Relaxed structures from a DFT study of an O vacancy near the interface of Hf0.5Zr0.5O2/SiO2 on Si(001)

They can include metastable forms and reference structures, such as a clean host or a free molecule. Learned potentials proposed many of the starting structures, and made any amorphous part.

A periodic cell (H4Hf17O129Si122Zr16, charge -2), relaxed in r2SCAN:
288
Lattice="10.8885 0 0 0 10.8885 0 1.0861 -0.355 38.0228" pbc="T T T"
O 2.867 2.724 0.139
O 8.356 8.129 0.198
Si 4.043 3.852 0.302
Si 9.515 9.268 0.288
Si 1.608 1.725 0.434
Si 2.043 7.041 0.386
Si 4.132 9.388 0.444
Si 7.243 6.981 0.505
Si 7.53 1.796 0.588
Si 9.204 3.57 0.628
Si 2.848 0.05 1.633
Si 0.278 8.132 1.563
Si 8.516 0.019 1.727
Si 5.693 2.782 1.665
Si 3.053 5.458 1.742
Si 8.333 5.386 1.809
Si 5.666 8.19 1.757
Si 0.125 2.758 1.875
Si 4.293 1.379 2.995
Si 9.811 6.788 3.019
Si 1.556 9.525 3.019
Si 1.583 4.154 3.094
Si 4.37 6.803 3.148
Si 7.065 9.571 3.064
Si 9.806 1.291 3.218
Si 6.945 4.107 3.173
Si 5.654 0.026 4.394
Si 2.951 2.736 4.393
Si 8.366 2.706 4.445
Si 2.938 8.187 4.398
Si 8.431 8.162 4.383
Si 0.236 5.486 4.46
Si 0.28 10.829 4.508
Si 5.666 5.467 4.55
Si 1.629 1.368 5.805
Si 7.004 1.364 5.795
Si 4.272 4.078 5.82
Si 9.749 4.086 5.789
Si 1.593 6.844 5.798
Si 7.082 6.835 5.821
Si 4.308 9.541 5.777
Si 9.759 9.492 5.814
Si 8.382 -0.005 7.116
Si 0.232 2.724 7.136
Si 5.658 2.725 7.145
Si 2.93 5.469 7.142
Si 5.682 8.189 7.143
Si 2.973 0.014 7.168
Si 8.413 5.445 7.17
Si 0.228 8.153 7.173
Si 4.333 1.378 8.534
Si 9.733 1.359 8.483
Si 1.578 4.112 8.499
Si 7.018 4.079 8.507
Si 4.312 6.809 8.5
Si 9.762 6.803 8.547
Si 1.591 9.525 8.51
Si 7.047 9.545 8.511
Si 11.073 -0.024 9.827
Si 2.969 2.782 9.834
Si 5.711 0.02 9.87
Si 8.366 2.704 9.851
Si 5.664 5.443 9.86
Si 11.113 5.437 9.887
Si 2.971 8.176 9.857
Si 8.385 8.174 9.876
Si 1.577 1.377 11.075
Si 9.698 4.078 11.202
Si 1.602 6.817 11.22
Si 7.006 6.811 11.223
Si 4.372 9.53 11.203
Si 7.045 1.357 11.289
Si 4.332 4.101 11.274
Si 9.721 9.535 11.268
Si 2.981 0.081 12.395
Si 11.075 2.648 12.429
Si 2.981 5.511 12.603
Si 8.352 5.455 12.569
Si 5.694 8.175 12.626
Si 11.123 8.171 12.575
Si 8.347 -0.043 12.693
Si 5.692 2.727 12.652
Si 1.542 4.036 13.709
Si 1.681 9.605 13.748
Si 4.289 1.311 13.925
Si 9.798 1.322 13.932
Si 9.743 6.81 13.928
Si 7.024 4.119 14.032
Si 4.265 6.92 14.048
Si 7.016 9.475 14.15
Si 2.635 2.513 15.063
Si 10.948 5.177 15.066
Si 0.571 0.181 15.166
Si 8.739 2.967 15.191
Si 3.291 8.775 15.221
Si 5.106 10.397 15.228
Si 5.859 5.766 15.312
Si 8.252 7.841 15.454
O 1.581 1.387 15.616
O 9.858 4.08 15.69
O 7.072 6.761 15.779
H 0.85 5.806 16.149
O 3.067 3.317 16.414
O 8.184 2.197 16.529
H 5.385 -0.058 16.629
O 11.216 10.255 16.578
O 5.114 5.417 16.727
O 2.507 8.658 16.699
O 8.925 8.104 16.945
Si 1.301 9.367 17.547
O 6.486 3.576 17.905
Si 7.862 2.73 18.021
Si 2.594 3.375 17.958
O 10.039 5.92 17.984
O 1.071 3.977 18.079
Si 5.311 4.662 18.131
Si 9.795 7.513 18.19
O 11.236 8.249 18.231
O 9.229 3.481 18.519
O 2.672 1.898 18.588
O 3.826 4.209 18.64
Si 10.507 4.505 18.643
O 1.978 10.26 18.72
O 7.439 1.525 18.987
O 5.921 5.59 19.312
Si 2.076 0.761 19.556
O 9.007 7.744 19.62
O 0.57 1.266 19.923
O 6.644 10.094 19.986
O 10.738 4.769 20.215
Si 7.523 0.558 20.269
O 9.122 0.26 20.427
Si 6.369 5.219 20.828
O 2.941 0.603 20.906
Si 10.372 1.033 21.072
O 7.823 4.575 21.085
Si 9.203 8.015 21.215
Hf 5.986 8.824 21.331
O 5.287 4.173 21.474
O 6.358 6.69 21.526
O 10.397 8.967 21.54
O 7.094 1.219 21.667
O 3.265 5.761 21.728
Zr 9.727 4.488 21.835
O 10.018 2.426 21.894
O 4.128 8.248 21.907
O 7.867 8.608 22.033
O 9.337 6.621 22.091
O 2.856 3.155 22.209
O 1.538 7.675 22.197
Si 3.902 4.369 22.254
O 10.989 0.288 22.376
Si 3.015 7.193 22.422
O 5.424 10.278 22.596
Hf 3.158 1.062 22.832
Zr 0.673 9.233 23.145
O 11.298 4.809 23.176
O 2.557 9.981 23.294
Zr 7.582 6.663 23.369
Hf 6.595 0.865 23.567
O 4.933 1.967 23.572
O 1.576 1.829 23.77
O 3.848 4.589 23.916
O 6.449 5.036 23.865
Hf 10.421 1.563 23.981
O 8.407 1.994 24.027
O 8.849 4.893 23.965
O 3.335 7.212 24.092
O 5.871 7.636 24.08
Hf 1.843 3.835 24.224
Zr 4.419 9.233 24.175
O 11.465 7.848 24.721
Zr 10.423 6.034 24.79
O 8.724 7.486 24.833
O 10.61 10.654 24.801
O 6.243 10.169 24.927
Hf 5.029 5.959 25.041
O 3.713 0.346 25.058
Zr 7.49 3.628 25.073
O 10.966 3.102 25.299
O 1.387 5.497 25.509
O 6.571 1.701 25.576
Zr 4.498 2.222 25.748
O 2.655 3.055 25.98
O 5.576 4.068 26.012
Hf 2.134 7.344 26.08
O 3.702 8.773 26.093
O 6.692 6.316 26.361
O 3.751 6.064 26.578
O 8.606 9.775 26.597
O 9.78 6.022 26.672
Zr 6.768 -0.223 26.823
Hf 8.287 7.621 26.839
O 1.432 0.815 26.927
O 1.237 9.142 26.934
Hf 10.505 10.469 26.851
O 7.99 3.776 26.972
Zr 3.021 10.512 26.952
O 9.915 1.503 27.129
Hf 0.897 2.751 27.206
O 4.753 0.872 27.404
O 6.52 8.798 27.637
Zr 6.469 4.941 27.936
O 1.862 6.888 28.115
O 9.936 7.943 28.126
O 7.291 1.155 28.256
O 10.37 3.955 28.29
O 2.2 3.794 28.412
Hf 8.858 2.532 28.48
O 4.846 3.725 28.546
Zr 3.349 5.488 28.569
O 7.996 6.206 28.604
Hf 9.926 5.891 28.831
O 5.197 6.429 28.922
O 2.734 9.718 28.954
O 10.58 10.355 28.952
Zr 11.691 8.534 29.062
Zr 5.579 1.897 29.226
O 0.892 1.877 29.436
O 7.252 3.491 29.469
Hf 5.787 8.334 29.466
O 5.4 10.463 29.726
O 3.697 1.494 29.934
O 11.05 6.944 30.226
Hf 2.335 2.96 30.27
O 9.235 1.911 30.367
O 2.894 5.11 30.479
O 7.383 8.205 30.486
Hf 3.595 10.357 30.579
Zr 10.849 0.522 30.675
O 9.457 4.723 30.827
O 4.39 8.451 30.952
O 11.77 9.372 30.997
O 5.766 2.56 31.321
Zr 7.811 3.326 31.502
O 1.961 0.852 31.697
O 0.958 3.697 31.669
Si 10.496 4.517 32.03
Si 7.687 8.457 32.051
O 3.419 3.373 32.19
O 6.989 5.008 32.192
Hf 11.144 7.894 32.242
O 9.16 7.927 32.34
O 9.862 0.177 32.413
O 2.431 7.197 32.391
O 7.45 10.023 32.366
Zr 2.372 5.175 32.522
Si 4.778 2.627 32.614
O 7.745 1.766 32.732
O 11.171 5.821 32.719
O 3.245 9.831 32.779
O 6.449 7.69 32.879
Si 8.372 0.313 33.016
O 4.26 1.129 32.997
Hf 4.133 7.973 33.022
Si 2.758 0.467 33.081
O 9.732 3.617 33.172
Si 6.255 5.986 33.285
O 5.399 3.343 33.943
O 11.254 8.765 34.021
O 1.942 0.754 34.413
O 2.567 5.22 34.482
O 8.222 0.105 34.636
O 7.323 5.909 34.56
Si 9.992 3.452 34.825
O 3.566 7.609 34.888
O 11.518 2.872 35.139
O 3.476 2.544 35.431
O 8.789 2.538 35.361
O 9.714 4.928 35.403
O 9.372 7.485 35.364
Si 1.957 1.938 35.537
Si 5.097 2.827 35.477
Si 2.566 6.469 35.516
Si 10.856 8.168 35.461
O 6.193 1.61 35.628
Si 8.568 6.093 35.568
Si 7.802 1.276 35.667
O 1.063 7.018 35.77
O 5.428 3.837 36.714
O 10.909 9.23 36.717
O 1.869 1.261 37.007
O 2.948 5.896 36.987
O 7.923 6.022 37.06
O 8.163 0.801 37.157
H 10.78 3.626 37.318
H 5.866 9.609 37.256
O 4.136 7.901 37.975

A periodic cell (H4Hf17O129Si122Zr16, charge -1, net moment 1 μB), relaxed in r2SCAN:
288
Lattice="10.8885 0 0 0 10.8885 0 1.0861 -0.355 38.0228" pbc="T T T"
O 2.866 2.723 0.14
O 8.355 8.131 0.198
Si 4.043 3.851 0.295
Si 9.514 9.269 0.28
Si 1.605 1.726 0.426
Si 2.042 7.039 0.377
Si 4.13 9.389 0.43
Si 7.242 6.981 0.496
Si 7.531 1.796 0.575
Si 9.205 3.574 0.614
Si 2.847 0.05 1.623
Si 0.277 8.133 1.555
Si 8.515 0.02 1.719
Si 5.694 2.781 1.657
Si 3.053 5.458 1.735
Si 5.664 8.193 1.746
Si 8.334 5.387 1.801
Si 0.123 2.761 1.866
Si 4.293 1.378 2.986
Si 9.81 6.789 3.011
Si 1.557 9.525 3.011
Si 1.582 4.155 3.085
Si 4.37 6.805 3.138
Si 7.062 9.572 3.053
Si 9.805 1.294 3.209
Si 6.947 4.106 3.164
Si 5.654 0.026 4.389
Si 2.95 2.737 4.387
Si 8.367 2.707 4.445
Si 2.939 8.187 4.395
Si 8.429 8.164 4.377
Si 0.236 5.487 4.455
Si 5.668 5.467 4.543
Si 0.279 10.831 4.501
Si 1.628 1.369 5.799
Si 7.002 1.364 5.791
Si 4.272 4.08 5.813
Si 9.751 4.088 5.787
Si 1.592 6.845 5.794
Si 7.081 6.836 5.815
Si 4.308 9.542 5.773
Si 9.757 9.495 5.807
Si 8.381 -0.005 7.118
Si 0.232 2.725 7.137
Si 5.656 2.728 7.145
Si 2.93 5.47 7.142
Si 5.683 8.19 7.144
Si 2.973 0.016 7.167
Si 8.412 5.448 7.17
Si 0.227 8.156 7.171
Si 4.332 1.379 8.534
Si 9.734 1.359 8.484
Si 1.579 4.113 8.5
Si 7.017 4.081 8.507
Si 4.312 6.809 8.501
Si 9.762 6.806 8.547
Si 1.59 9.527 8.509
Si 7.047 9.546 8.512
Si 11.073 -0.022 9.833
Si 2.97 2.783 9.841
Si 5.711 0.023 9.874
Si 8.365 2.706 9.856
Si 5.665 5.444 9.866
Si 11.114 5.439 9.891
Si 2.969 8.178 9.861
Si 8.385 8.176 9.882
Si 1.577 1.379 11.082
Si 9.698 4.081 11.206
Si 1.601 6.819 11.225
Si 7.006 6.814 11.23
Si 4.37 9.534 11.206
Si 7.044 1.358 11.294
Si 4.333 4.103 11.28
Si 9.722 9.536 11.274
Si 2.981 0.083 12.406
Si 11.075 2.652 12.439
Si 2.98 5.513 12.611
Si 8.352 5.457 12.581
Si 5.694 8.179 12.634
Si 11.124 8.172 12.584
Si 8.346 -0.04 12.702
Si 5.693 2.728 12.663
Si 1.542 4.039 13.719
Si 1.681 9.607 13.757
Si 4.292 1.312 13.936
Si 9.797 1.325 13.941
Si 9.744 6.812 13.939
Si 7.024 4.12 14.042
Si 4.265 6.922 14.055
Si 7.015 9.479 14.159
Si 2.637 2.515 15.073
Si 10.95 5.18 15.079
Si 0.571 0.183 15.175
Si 8.739 2.968 15.203
Si 3.291 8.776 15.232
Si 5.106 10.4 15.244
Si 5.858 5.769 15.322
Si 8.251 7.845 15.464
O 1.582 1.389 15.623
O 9.859 4.082 15.698
O 7.071 6.764 15.784
H 0.854 5.81 16.16
O 3.068 3.323 16.42
O 8.187 2.197 16.539
H 5.384 -0.055 16.645
O 11.214 10.254 16.584
O 5.108 5.424 16.732
O 2.504 8.657 16.706
O 8.922 8.111 16.952
Si 1.298 9.367 17.554
O 6.487 3.585 17.901
Si 7.861 2.737 18.029
Si 2.593 3.381 17.965
O 10.034 5.925 17.987
O 1.07 3.983 18.081
Si 5.31 4.667 18.136
Si 9.792 7.516 18.197
O 11.234 8.251 18.239
O 9.229 3.486 18.527
O 2.67 1.903 18.59
O 3.827 4.213 18.647
Si 10.507 4.511 18.646
O 1.976 10.262 18.722
O 7.433 1.538 19
O 5.922 5.597 19.314
Si 2.071 0.765 19.554
O 9.003 7.75 19.626
O 11.453 1.27 19.92
O 6.639 10.105 19.996
O 10.742 4.778 20.217
Si 7.518 0.569 20.278
O 9.115 0.268 20.44
Si 6.369 5.227 20.829
O 2.936 0.604 20.904
Si 10.372 1.039 21.074
O 7.823 4.587 21.092
Si 9.201 8.023 21.219
Hf 5.986 8.832 21.336
O 5.288 4.18 21.474
O 6.355 6.7 21.527
O 10.394 8.977 21.546
O 7.083 1.229 21.677
O 3.263 5.77 21.719
Zr 9.729 4.495 21.832
O 10.019 2.431 21.9
O 4.131 8.255 21.924
O 7.864 8.615 22.04
O 9.339 6.63 22.096
O 2.855 3.158 22.204
Si 3.898 4.376 22.245
O 1.538 7.683 22.197
O 10.999 0.296 22.375
Si 3.013 7.196 22.421
O 5.405 10.294 22.605
Hf 3.153 1.064 22.822
Zr 0.673 9.239 23.146
O 11.301 4.814 23.178
O 2.559 9.986 23.304
Zr 7.584 6.666 23.367
Hf 6.586 0.872 23.573
O 4.914 1.97 23.594
O 1.582 1.832 23.771
O 3.843 4.599 23.906
O 6.454 5.039 23.859
Hf 10.424 1.566 23.98
O 8.407 1.994 24.032
O 8.854 4.895 23.965
O 3.334 7.213 24.093
O 5.87 7.638 24.085
Hf 1.844 3.84 24.222
Zr 4.421 9.226 24.17
O 11.467 7.849 24.722
Zr 10.425 6.037 24.791
O 8.724 7.485 24.836
O 10.61 10.655 24.799
O 6.241 10.17 24.929
Hf 5.03 5.955 25.034
O 3.709 0.347 25.082
Zr 7.502 3.634 25.07
O 10.972 3.1 25.301
O 1.388 5.494 25.513
O 6.574 1.7 25.583
Zr 4.514 2.224 25.768
O 2.67 3.045 25.972
O 5.58 4.059 25.991
Hf 2.138 7.34 26.075
O 3.699 8.777 26.09
O 6.695 6.304 26.359
O 3.757 6.06 26.573
O 8.61 9.77 26.596
O 9.777 6.016 26.671
Zr 6.79 -0.227 26.82
Hf 8.288 7.61 26.84
Hf 10.511 10.467 26.849
O 1.437 0.81 26.92
O 1.242 9.138 26.934
O 7.989 3.769 26.973
Zr 3.013 10.501 26.961
O 9.917 1.498 27.129
Hf 0.899 2.746 27.207
O 4.735 0.87 27.405
O 6.512 8.8 27.629
Zr 6.472 4.936 27.934
O 1.872 6.886 28.113
O 9.937 7.935 28.126
O 7.281 1.151 28.257
O 10.373 3.948 28.288
O 2.209 3.785 28.406
Hf 8.861 2.527 28.483
O 4.862 3.679 28.505
Zr 3.342 5.485 28.563
O 7.995 6.2 28.604
Hf 9.925 5.884 28.835
O 5.197 6.411 28.92
O 10.583 10.349 28.947
O 2.739 9.715 28.954
Zr 11.69 8.528 29.063
Zr 5.585 1.893 29.251
O 0.895 1.87 29.428
O 7.255 3.487 29.474
Hf 5.785 8.325 29.464
O 5.402 10.458 29.725
O 3.702 1.49 29.944
O 11.057 6.934 30.222
Hf 2.334 2.953 30.271
O 9.24 1.906 30.364
O 2.909 5.094 30.472
O 7.382 8.198 30.479
Hf 3.599 10.351 30.584
Zr 10.851 0.516 30.675
O 9.459 4.723 30.821
O 4.392 8.444 30.947
O 11.77 9.367 30.994
O 5.766 2.556 31.323
Zr 7.817 3.326 31.509
O 1.959 0.848 31.694
O 0.958 3.697 31.662
Si 10.497 4.518 32.026
Si 7.687 8.452 32.045
O 3.416 3.365 32.192
O 6.986 5.004 32.188
Hf 11.145 7.89 32.242
O 9.161 7.92 32.332
O 9.863 0.171 32.408
O 2.435 7.191 32.384
O 7.451 10.018 32.357
Zr 2.375 5.171 32.52
Si 4.775 2.62 32.616
O 7.745 1.759 32.727
O 11.173 5.818 32.717
O 3.242 9.826 32.774
O 6.448 7.686 32.873
Si 8.372 0.306 33.011
O 4.259 1.121 32.994
Hf 4.135 7.967 33.022
Si 2.756 0.461 33.08
O 9.728 3.615 33.162
Si 6.253 5.982 33.282
O 5.4 3.339 33.941
O 11.256 8.762 34.017
O 1.94 0.749 34.411
O 2.563 5.215 34.478
O 8.22 0.099 34.63
O 7.322 5.905 34.555
Si 9.99 3.449 34.817
O 3.564 7.603 34.885
O 11.516 2.869 35.13
O 3.474 2.541 35.427
O 8.786 2.534 35.353
O 9.713 4.925 35.395
O 9.372 7.483 35.358
Si 1.955 1.936 35.531
Si 5.095 2.822 35.473
Si 2.563 6.464 35.512
Si 10.855 8.165 35.456
O 6.191 1.606 35.625
Si 8.568 6.09 35.561
Si 7.8 1.272 35.658
O 1.062 7.016 35.769
O 5.427 3.835 36.709
O 10.908 9.23 36.71
O 1.865 1.263 37.002
O 2.946 5.89 36.983
O 8.164 0.799 37.15
O 7.924 6.019 37.054
H 5.862 9.609 37.241
H 10.785 3.63 37.306
O 4.132 7.9 37.968

A periodic cell (H4Hf17O129Si122Zr16, charge +1, net moment 1 μB), relaxed in r2SCAN:
288
Lattice="10.8885 0 0 0 10.8885 0 1.0861 -0.355 38.0228" pbc="T T T"
O 2.9 2.713 0.121
O 8.408 8.144 0.189
Si 4.075 3.843 0.291
Si 9.577 9.275 0.292
Si 1.642 1.718 0.441
Si 2.085 7.028 0.36
Si 4.163 9.384 0.411
Si 7.305 6.996 0.532
Si 7.563 1.798 0.583
Si 9.244 3.572 0.618
Si 2.889 0.041 1.622
Si 0.327 8.122 1.555
Si 8.556 0.023 1.717
Si 5.728 2.782 1.66
Si 3.09 5.454 1.728
Si 5.698 8.2 1.741
Si 8.387 5.387 1.817
Si 0.161 2.764 1.873
Si 4.329 1.376 2.984
Si 9.859 6.79 3.02
Si 1.599 9.52 3.011
Si 7.1 9.577 3.049
Si 1.619 4.158 3.085
Si 4.408 6.804 3.129
Si 9.841 1.296 3.21
Si 6.984 4.108 3.165
Si 5.691 0.027 4.39
Si 2.985 2.735 4.386
Si 2.979 8.184 4.398
Si 8.464 8.167 4.376
Si 8.403 2.707 4.451
Si 0.279 5.487 4.463
Si 5.703 5.468 4.542
Si 0.314 10.829 4.5
Si 1.66 1.369 5.796
Si 7.035 1.365 5.793
Si 4.306 4.082 5.81
Si 9.787 4.091 5.789
Si 1.63 6.847 5.799
Si 7.114 6.839 5.813
Si 4.345 9.543 5.773
Si 9.789 9.498 5.807
Si 8.414 -0.003 7.125
Si 0.266 2.724 7.143
Si 5.687 2.731 7.149
Si 2.965 5.47 7.149
Si 5.717 8.191 7.15
Si 3.005 0.017 7.169
Si 8.444 5.451 7.175
Si 0.258 8.159 7.175
Si 4.362 1.382 8.535
Si 9.765 1.362 8.49
Si 1.61 4.115 8.504
Si 7.047 4.085 8.51
Si 4.345 6.811 8.506
Si 9.793 6.81 8.55
Si 1.619 9.531 8.511
Si 7.077 9.55 8.517
Si 11.103 -0.021 9.845
Si 5.739 0.027 9.881
Si 8.392 2.708 9.864
Si 3 2.784 9.851
Si 5.695 5.447 9.877
Si 11.143 5.443 9.897
Si 2.996 8.181 9.869
Si 8.415 8.18 9.892
Si 1.604 1.383 11.091
Si 9.725 4.088 11.209
Si 1.626 6.822 11.232
Si 7.032 6.821 11.238
Si 4.394 9.541 11.21
Si 7.069 1.362 11.301
Si 4.36 4.107 11.289
Si 9.749 9.539 11.285
Si 3.008 0.088 12.421
Si 11.097 2.658 12.448
Si 3.003 5.516 12.62
Si 8.38 5.465 12.591
Si 5.716 8.186 12.643
Si 11.15 8.174 12.597
Si 8.368 -0.035 12.713
Si 5.718 2.73 12.676
Si 1.562 4.045 13.727
Si 1.704 9.611 13.765
Si 9.818 1.332 13.948
Si 4.318 1.315 13.953
Si 7.049 4.129 14.046
Si 9.768 6.82 13.954
Si 4.286 6.927 14.06
Si 7.031 9.489 14.169
Si 2.654 2.518 15.08
Si 10.974 5.187 15.094
Si 0.59 0.189 15.18
Si 8.762 2.98 15.208
Si 3.309 8.776 15.245
Si 5.878 5.775 15.324
Si 5.126 10.403 15.266
Si 8.263 7.855 15.47
O 1.603 1.39 15.635
O 9.883 4.087 15.714
O 7.088 6.768 15.795
H 0.88 5.814 16.174
O 3.075 3.34 16.421
O 8.193 2.212 16.539
O 11.222 10.25 16.581
H 5.407 -0.055 16.667
O 5.119 5.423 16.729
O 2.514 8.649 16.713
O 8.926 8.131 16.961
Si 1.303 9.361 17.549
O 6.477 3.576 17.923
Si 7.861 2.744 18.026
Si 2.591 3.397 17.96
O 10.027 5.935 17.984
O 1.066 3.991 18.083
Si 5.304 4.668 18.132
Si 9.794 7.527 18.196
O 11.238 8.255 18.251
O 9.219 3.499 18.542
O 2.666 1.917 18.585
Si 10.502 4.52 18.633
O 3.821 4.228 18.653
O 1.977 10.265 18.716
O 7.452 1.531 18.989
O 5.916 5.602 19.313
Si 2.053 0.774 19.525
O 9.005 7.754 19.633
O 11.432 1.277 19.893
O 6.63 10.113 19.996
O 10.735 4.792 20.212
Si 7.508 0.579 20.273
O 9.098 0.268 20.482
Si 6.34 5.227 20.826
O 2.91 0.614 20.888
Si 10.372 1.047 21.062
O 7.798 4.606 21.124
Si 9.184 8.028 21.221
Hf 5.966 8.829 21.308
O 5.26 4.177 21.473
O 6.31 6.699 21.534
O 10.353 9.002 21.578
O 7.045 1.252 21.663
O 3.239 5.779 21.716
Zr 9.717 4.506 21.808
O 10.012 2.436 21.903
O 4.115 8.266 21.961
O 7.83 8.601 22.033
O 9.332 6.638 22.108
O 2.812 3.172 22.197
Si 3.866 4.379 22.231
O 1.516 7.697 22.198
O 11.041 0.321 22.359
Si 2.987 7.2 22.423
O 5.395 10.29 22.596
Hf 3.099 1.073 22.788
Zr 11.545 9.253 23.143
O 11.277 4.829 23.181
Zr 7.558 6.655 23.343
O 2.552 9.998 23.314
Hf 6.55 0.885 23.544
O 4.856 1.96 23.591
O 1.568 1.851 23.792
O 3.818 4.595 23.9
O 6.429 5.033 23.866
Hf 10.405 1.583 23.953
O 8.38 1.999 24.028
O 8.831 4.897 23.969
O 3.304 7.206 24.101
O 5.846 7.629 24.101
Zr 4.411 9.216 24.147
Hf 1.816 3.858 24.216
O 11.442 7.858 24.726
O 10.581 -0.22 24.78
Zr 10.397 6.048 24.779
O 8.689 7.482 24.829
O 6.212 10.18 24.917
Hf 5 5.953 25.026
O 3.675 0.358 25.116
Zr 7.494 3.642 25.059
O 10.942 3.108 25.3
O 1.355 5.498 25.523
O 6.541 1.707 25.57
Zr 4.496 2.246 25.75
O 2.656 3.051 25.975
O 5.559 4.056 25.988
Hf 2.112 7.345 26.063
O 3.669 8.788 26.081
O 6.659 6.311 26.372
O 3.734 6.06 26.58
O 8.595 9.769 26.577
O 9.736 6.019 26.669
Zr 6.802 -0.214 26.784
Hf 8.263 7.605 26.822
Hf 10.497 10.474 26.819
O 1.41 0.816 26.911
O 1.22 9.146 26.932
Zr 2.985 10.505 26.944
O 7.955 3.775 26.98
O 9.883 1.497 27.12
Hf 0.869 2.754 27.191
O 4.663 0.932 27.402
O 6.486 8.829 27.62
Zr 6.441 4.951 27.929
O 1.843 6.897 28.117
O 9.906 7.933 28.126
O 7.232 1.16 28.243
O 10.337 3.948 28.289
O 2.164 3.8 28.414
Hf 8.826 2.534 28.457
O 4.828 3.698 28.496
Zr 3.307 5.496 28.555
O 7.956 6.204 28.615
Hf 9.884 5.884 28.829
O 5.156 6.436 28.93
O 10.551 10.348 28.93
O 2.711 9.733 28.951
Zr 11.652 8.524 29.055
Zr 5.543 1.916 29.237
O 0.844 1.868 29.423
Hf 5.748 8.346 29.434
O 7.213 3.468 29.474
O 5.361 10.491 29.709
O 3.657 1.52 29.951
O 11.003 6.936 30.233
Hf 2.269 2.959 30.265
O 9.191 1.909 30.365
O 2.87 5.122 30.486
O 7.318 8.208 30.5
Hf 3.564 10.4 30.558
Zr 10.798 0.492 30.654
O 9.392 4.712 30.833
O 4.372 8.485 30.945
O 11.72 9.361 30.989
O 5.726 2.568 31.321
Zr 7.807 3.225 31.48
O 1.884 0.875 31.697
O 11.779 3.712 31.652
Si 10.424 4.521 32.038
Si 7.594 8.397 32.071
O 3.368 3.394 32.188
O 6.986 4.955 32.187
Hf 11.047 7.908 32.239
O 9.729 0.02 32.316
O 2.395 7.207 32.39
O 9.057 7.856 32.387
Zr 2.271 5.174 32.487
O 7.292 9.918 32.502
Si 4.728 2.643 32.61
O 7.691 1.675 32.7
O 11.105 5.827 32.729
O 3.166 9.859 32.767
O 6.337 7.537 32.862
Si 8.293 0.22 33.028
O 4.205 1.136 32.96
Hf 4.032 8.093 32.974
Si 2.693 0.507 33.073
O 9.696 3.6 33.184
Si 6.496 5.915 33.355
O 5.374 3.352 33.93
O 11.256 8.803 33.989
O 1.917 0.73 34.431
O 2.687 5.221 34.41
O 7.52 5.895 34.58
O 8.246 0.093 34.652
Si 10.013 3.422 34.837
O 3.721 7.55 34.84
O 11.535 2.843 35.123
O 3.48 2.518 35.416
O 8.78 2.546 35.359
O 9.84 4.904 35.435
O 9.496 7.475 35.396
Si 5.098 2.813 35.472
Si 2.678 6.447 35.48
Si 10.959 8.198 35.456
O 6.198 1.599 35.591
Si 1.965 1.915 35.556
Si 8.733 6.082 35.643
Si 7.807 1.271 35.672
O 1.2 7.065 35.677
O 5.447 3.829 36.694
O 11.01 9.234 36.721
O 1.885 1.245 37.021
O 3.007 5.87 36.955
O 8.013 6.004 37.084
O 8.168 0.807 37.159
H 5.892 9.606 37.222
H 10.829 3.617 37.309
O 4.169 7.892 37.938
